Relaxed point defects in InAl3Sb4 (P-43m)

Each is one defect in a periodic cell, named by the atoms that it adds and removes. Nearby atoms may have rearranged, and its site needn't be the most stable one. Unless it was free, the lattice is the bulk crystal's, which may come from another functional.

One interstitial H atom (Al18HIn6Sb24, charge +1), loosely relaxed in r2SCAN:
49
Lattice="-6.2675 -6.2675 6.2675 -6.2675 6.2675 6.2675 -6.2675 0 -12.535" pbc="T T T"
Sb -7.925 1.582 -7.842
Al -9.302 -3.06 -6.357
In -12.528 0.014 -6.272
Al -9.423 3.141 -6.251
In -6.245 -0.001 -6.244
Sb -10.651 -4.905 -4.928
Sb -7.876 -1.607 -4.63
Sb -10.925 1.622 -4.648
H -11.702 -3.841 -3.93
Al -6.257 -3.131 -3.125
Al -9.399 0.025 -3.141
Al -3.135 -0.003 -3.13
Al -12.519 3.148 -3.147
Al -6.257 3.12 -3.115
Al -12.782 -2.888 -2.895
Sb -14.115 1.606 -1.652
Sb -7.873 -4.632 -1.602
Sb -10.884 -1.588 -1.586
Sb -4.646 -1.615 -1.616
Sb -7.888 1.62 -1.61
Sb -10.919 4.646 -1.607
Al -9.399 -3.147 0.026
In -12.52 0.026 0.029
In -6.278 -0.016 -0.009
Al -9.396 3.135 0.01
Sb -10.914 -4.65 1.634
Sb -14.12 -1.643 1.609
Sb -7.9 -1.606 1.623
Sb -1.638 -1.623 1.637
Sb -10.908 1.633 1.634
Sb -4.675 1.614 1.607
Sb -7.889 4.654 1.624
Al -6.285 -3.121 3.127
Al -9.405 0.006 3.144
Al -3.165 0.012 3.116
Al -6.285 3.121 3.122
Al -15.58 -0.066 3.201
Sb -7.906 -4.624 4.64
Sb -4.663 -1.61 4.639
Sb -4.646 4.629 4.62
Sb -10.92 -1.611 4.651
Sb -7.89 1.621 4.656
In -6.358 6.19 6.182
Al -9.435 -3.143 6.269
In -12.536 -0.008 6.276
Al -9.41 3.134 6.268
Sb -7.945 -1.565 7.858
Sb -10.944 1.643 7.882
Al -9.445 0.042 9.397

One interstitial H atom (Al18HIn6Sb24, charge -1), loosely relaxed in r2SCAN:
49
Lattice="-6.2675 -6.2675 6.2675 -6.2675 6.2675 6.2675 -6.2675 0 -12.535" pbc="T T T"
Sb -7.911 1.643 -7.909
Sb -10.761 -1.788 -7.75
In -12.451 -0.062 -6.34
In -6.214 0.095 -6.319
Al -9.398 3.15 -6.253
Al -9.009 -3.391 -5.881
Sb -10.964 1.657 -4.661
Sb -10.954 -4.701 -4.602
Sb -7.901 -1.332 -4.631
Al -12.555 -3.124 -3.156
Al -12.596 3.149 -3.164
Al -3.193 -0.04 -3.068
Al -9.458 0.124 -3.072
Sb -4.779 -1.789 -1.787
Sb -7.949 -4.701 -1.575
Sb -10.872 -1.666 -1.649
Sb -14.119 1.569 -1.647
Sb -7.866 1.65 -1.564
Sb -10.958 4.587 -1.587
In -6.187 -0.075 -0.08
Al -9.363 -3.115 0.042
In -12.483 -0.052 -0.05
Al -9.389 3.144 0.045
H -14.071 2.065 1.52
Sb -10.891 -4.621 1.641
Sb -14.155 -1.587 1.623
Sb -7.833 -1.589 1.637
Sb -1.665 -1.588 1.59
Sb -10.887 1.564 1.589
Sb -4.655 1.579 1.613
Sb -7.891 4.688 1.64
Al -12.961 2.838 2.707
Al -12.551 -3.122 3.132
Al -6.282 3.114 3.11
Al -6.218 -3.095 3.182
Al -3.193 -0.051 3.191
Al -15.728 -0.047 3.188
Al -9.376 -0.001 3.153
Sb -7.891 -4.647 4.64
Sb -4.65 4.637 4.628
Sb -10.904 -1.63 4.656
Sb -7.864 1.611 4.67
Al -9.446 3.179 6.207
In -6.273 6.261 6.242
Al -9.389 -3.152 6.291
In -12.512 0.001 6.27
Sb -7.874 -1.585 7.862
Sb -10.914 1.647 7.874
Al -9.416 0.008 9.379

One interstitial H atom (Al18HIn6Sb24, atomic moments summing to 0.4 μB), loosely relaxed in r2SCAN:
49
Lattice="-6.2675 -6.2675 6.2675 -6.2675 6.2675 6.2675 -6.2675 0 -12.535" pbc="T T T"
Sb -7.9 -1.614 -10.897
Sb -7.928 1.616 -7.843
Al -9.314 -3.099 -6.339
In -6.268 0.009 -6.257
Al -9.421 3.145 -6.25
In -12.546 0.003 -6.248
Sb -10.533 -5.026 -5.007
Sb -10.916 1.621 -4.652
Sb -7.892 -1.601 -4.632
H -11.805 -3.814 -3.967
Al -12.501 3.154 -3.159
Al -6.269 -3.113 -3.12
Al -9.417 0.013 -3.122
Al -3.111 0 -3.124
Al -6.235 3.086 -3.124
Al -12.73 -2.935 -2.985
Sb -14.101 1.638 -1.668
Sb -7.881 -4.631 -1.605
Sb -10.924 -1.575 -1.571
Sb -4.638 -1.609 -1.615
Sb -7.892 1.618 -1.607
Sb -10.913 4.657 -1.606
Al -9.414 -3.129 0.011
In -12.546 0.036 0.037
In -6.278 -0.016 -0.008
Al -9.405 3.138 0.014
Sb -10.892 -4.672 1.624
Sb -14.096 -1.674 1.628
Sb -7.914 -1.596 1.627
Sb -10.924 1.647 1.645
Sb -4.657 1.597 1.601
Sb -7.876 4.645 1.622
Al -6.297 -3.098 3.14
Al -9.418 0.019 3.149
Al -3.151 0.012 3.143
Al -6.27 3.097 3.108
Al -15.57 -0.078 3.175
Sb -4.66 4.611 4.608
Sb -7.894 -4.619 4.662
Sb -10.924 -1.619 4.651
Sb -4.662 -1.608 4.66
Sb -7.889 1.623 4.662
In -6.321 6.195 6.199
Al -9.423 -3.12 6.287
In -12.535 0.002 6.273
Al -9.409 3.138 6.279
Sb -7.984 -1.528 7.897
Sb -10.963 1.665 7.893
Al -9.467 0.069 9.421
